Relaxed structures: amorphous Si61P25Al14 oxide

A learned potential made each cell by melting and quenching, and DFT then relaxed it at 0 K.

A cell of the glass, with its volume free (Al4O66P8Si20), relaxed in r2SCAN+rVV10:
98
Lattice="11.2101 0 0 0 11.2101 0 0 0 11.2101" pbc="T T T"
Si 1.61 1.522 0.074
O 3.263 8.985 0.055
P 8.776 4.088 0.391
O 3.144 1.374 0.499
O 3.691 6.511 0.847
O 7.931 1.199 1.011
O 5.584 1.943 0.99
O 7.415 3.651 1.157
P 0.146 6.904 1.239
Si 3.026 7.94 1.28
O 0.625 1.306 1.359
O 9.848 4.166 1.447
O 10.142 7.916 1.432
O 1.413 7.784 1.53
P 6.958 2.196 1.561
Si 4.071 1.883 1.719
O 3.796 3.464 1.998
O 1.359 4.208 2.466
O 11.117 6.051 2.498
O 3.694 8.631 2.55
O 8.318 9.418 2.554
O 10.076 0.315 2.748
P 0.115 1.245 2.816
Si 10.97 4.339 2.77
Si 9.353 8.153 2.851
O 4.05 0.96 2.99
O 6.923 2.177 3.079
O 10.781 2.625 3.139
Si 2.753 3.873 3.19
Si 9.243 10.37 3.542
O 8.686 6.858 3.563
O 1.126 0.634 3.722
O 10.209 9.08 3.936
O 7.587 4.536 4.043
O 3.426 5.103 4.069
Si 3.458 8.916 4.129
O 2.585 2.686 4.209
O 10.185 4.689 4.194
Al 2.861 0.899 4.384
Si 6.87 3.148 4.42
Si 8.828 5.498 4.43
O 2.229 7.844 4.495
O 3.161 10.371 4.636
O 8.364 11.046 4.701
O 5.368 3.451 4.825
O 4.81 8.306 4.886
Si 4.342 4.6 5.309
O 7.594 2.269 5.526
O 10.114 1.498 5.736
Si 8.61 1.029 5.769
O 5.197 5.848 5.917
O 8.678 5.825 6.046
Si 1.868 7.598 6.032
Si 4.788 7.394 6.198
O 2.927 1.404 6.277
O 1.096 3.166 6.494
O 3.467 3.949 6.523
O 0.95 6.33 6.519
O 1.162 8.93 6.611
P 2.52 2.736 6.838
O 3.301 7.393 6.824
Al 10.777 2.491 6.976
O 9.573 3.79 7.224
O 8.266 0.496 7.278
O 5.873 8.001 7.304
P 9.004 5.164 7.418
O 5.7 0.434 7.482
P 6.985 0.223 8.121
O 10.04 6.079 8.1
Si 0.48 6.203 8.089
Si 1.106 9.082 8.212
O 7.749 5.187 8.27
O 10.929 1.607 8.428
O 2.601 2.743 8.411
O 7.279 9.822 8.363
O 11.182 10.139 8.544
P 6.329 8.641 8.626
O 1.072 4.882 8.767
O 0.785 7.6 8.822
O 2.583 9.452 8.777
Si 11.081 0.321 9.359
O 7.115 7.641 9.429
O 5.132 9.236 9.379
O 7.251 0.879 9.476
Si 2.042 3.838 9.526
O 3.744 7.081 9.526
Si 3.6 8.681 9.729
Al 7.197 5.913 9.798
O 1.261 0.399 10.21
O 3.279 4.59 10.203
O 9.866 0.211 10.394
O 5.676 5.526 10.462
Al 8.569 1.258 10.558
O 9.011 3.003 10.57
Si 4.126 5.894 10.599
O 1.288 2.993 10.675
O 8.425 5.417 10.984
O 0.179 6.215 11.163

A cell of the glass, with its volume free (Al4O66P8Si20), relaxed in r2SCAN+rVV10:
98
Lattice="11.5251 0 0 0 11.5251 0 0 0 11.5251" pbc="T T T"
O 3.752 5.035 0.027
Si 7.955 4.296 0.218
O 6.506 4.904 0.171
P 4.96 11.455 0.431
O 6.243 0.797 0.737
O 8.016 2.788 0.853
Si 2.76 4.148 0.864
O 8.943 5.237 1.073
Al 11.487 8.025 1.377
Si 7.079 1.821 1.656
O 3.715 2.966 1.686
O 4.361 11.189 1.83
O 1.372 7.158 1.907
O 10.162 7.066 2.034
O 2.024 4.692 2.139
P 8.954 6.213 2.305
O 11.457 9.482 2.295
O 6.039 2.76 2.539
O 10.935 3.425 2.47
O 8.019 0.872 2.634
O 7.681 6.809 2.679
P 4.551 2.867 2.958
Si 1.603 6.021 2.965
O 2.184 11.513 3.253
Si 3.78 11.493 3.305
O 9.398 5.2 3.503
P 10.745 4.381 3.554
O 4.241 1.548 3.679
O 0.308 5.449 3.82
O 4.384 4.027 3.921
Si 11.262 9.268 3.858
P 8.351 0.771 4.134
O 2.802 6.19 4.053
O 9.665 8.942 4.104
O 9.776 1.227 4.418
O 4.359 10.482 4.392
O 5.398 6.417 4.46
O 0.636 8.111 4.526
O 0.075 10.686 4.634
O 8.059 10.884 4.606
Si 1.363 0.117 4.663
O 0.818 1.645 4.73
O 7.361 1.778 4.75
Si 4.081 5.515 4.73
O 10.601 3.679 4.97
O 7.113 8.479 5.057
Si 8.496 9.312 5.102
Si 10.924 2.12 5.28
Si 6.418 7.102 5.515
O 7.686 5.996 5.758
Si 3.666 10.244 5.917
O 2.436 11.377 5.852
Al 1.331 8.168 6.116
O 2.958 8.816 6.066
O 3.861 5.263 6.304
Si 7.415 2.045 6.392
O 8.098 3.56 6.49
O 9.051 9.257 6.601
O 8.558 0.984 6.794
O 10.964 1.925 6.869
P 7.496 4.944 6.871
O 1.207 6.513 6.937
O 5.623 7.176 6.94
O 4.839 10.584 6.944
O 6.037 1.703 7.037
O 0.251 9.206 7.017
O 6.046 4.662 7.066
Si 4.755 5.91 7.611
Si 10.328 9.37 7.632
Al 5.789 0.145 7.88
O 8.254 5.521 8.084
Si 8.788 0.321 8.301
O 10.282 4.009 8.257
P 1.841 6.235 8.289
O 3.287 6.667 8.269
O 10.02 10.81 8.314
Si 10.661 2.446 8.375
O 7.328 11.324 8.675
O 1.739 4.719 8.761
O 10.178 8.229 8.766
O 4.718 0.749 9.098
O 9.461 1.611 9.071
O 5.18 5.486 9.106
Si 9.359 4.943 9.175
O 0.476 2.419 9.27
O 3.009 2.452 9.412
O 1.076 7.034 9.36
Si 1.682 3.363 9.717
O 10.248 6.019 9.933
Si 11.05 7.431 9.851
P 4.284 1.827 10.003
O 5.243 2.93 10.343
O 8.561 4.093 10.259
Al 5.182 4.745 10.624
O 5.194 10.3 11.13
O 11.242 8.173 11.214
O 1.682 3.543 11.321
O 3.938 1.041 11.354

A cell of the glass, with its volume free (Al4O66P8Si20), relaxed in r2SCAN+rVV10:
98
Lattice="11.0541 0 0 0 11.0541 0 0 0 11.0541" pbc="T T T"
O 0.45 8.235 0.343
O 6.091 1.217 0.381
O 10.121 3.319 0.458
P 10.538 1.843 0.728
O 1.084 2.004 0.713
O 2.063 6.356 0.669
Si 3.31 0.115 0.94
O 10.652 5.907 0.851
P 0.728 6.941 1.103
O 6.716 5.928 1.22
O 4.33 6.942 1.239
Si 5.873 7.363 1.219
O 2.339 4.071 1.325
O 4.662 4.488 1.351
Si 3.379 5.589 1.509
O 4.693 10.51 1.458
O 3.311 1.708 1.567
P 2.104 2.644 1.692
O 6.988 3.457 1.706
Si 5.967 0.378 1.804
P 6.138 4.621 1.848
O 2.214 10.354 1.797
O 9.956 1.253 1.91
O 7.272 10.513 1.946
O 8.818 8.525 2.234
O 6.29 8.251 2.521
O 0.775 7.234 2.609
P 7.599 9.156 2.719
O 5.566 1.261 3.103
O 1.469 2.506 3.081
O 2.966 5.853 3.078
O 5.842 5.102 3.357
Si 2.355 10.059 3.385
Si 2.088 7.066 3.66
O 2.79 8.519 3.699
O 0.892 10.457 3.922
O 3.556 10.935 4.116
O 7.462 9.583 4.172
Si 4.526 1.167 4.36
O 3.516 2.439 4.621
Si 1.883 2.629 4.693
O 7.901 5.276 4.718
O 6.536 3.274 4.805
P 6.415 4.838 4.79
O 1.297 4.057 5.129
O 1.588 6.674 5.113
O 10.255 5.875 5.314
O 1.187 1.447 5.527
Si 0.778 10.896 5.49
O 5.527 1.085 5.686
Si 0.71 5.462 5.723
Al 7.034 8.959 5.738
O 5.615 5.443 5.843
Si 8.745 6.139 5.847
O 10.258 10.798 5.924
O 8.238 1.6 5.988
Si 6.731 2.171 5.97
O 8.078 7.577 5.96
O 5.316 9.359 6.105
O 1.876 9.963 6.189
Al 3.499 9.306 6.521
Si 8.906 0.252 6.653
O 7.62 10.323 6.742
O 3.322 7.753 7.242
O 0.827 5.36 7.307
O 8.716 5.37 7.291
O 6.436 2.907 7.372
Al 5.673 10.37 7.651
O 3.882 10.457 7.843
O 9.378 0.582 8.175
O 6.371 9.164 8.62
Si 3.677 7.298 8.743
P 6.118 3.391 8.81
Si 8.141 5.598 8.77
Si 1.148 5.866 8.787
O 5.971 0.608 8.912
O 6.758 4.761 8.917
O 5.208 6.812 8.997
O 2.708 6.024 9.065
O 7.823 7.109 9.117
O 0.256 7.234 9.057
O 1.181 9.796 9.189
O 4.76 3.246 9.28
Al 2.909 10.063 9.268
Si 6.398 7.831 9.416
O 7.215 2.531 9.691
Si 9.474 11.037 9.653
O 0.62 4.701 9.807
O 3.421 8.492 9.798
Si 0.216 8.696 9.783
O 9.823 9.475 9.807
O 9.095 5.016 9.913
P 6.774 1.08 10.074
O 8.004 0.215 10.35
O 3.131 0.237 10.455
O 10.43 1.049 10.451
Si 10.393 4.728 10.76
O 6.348 8.182 11
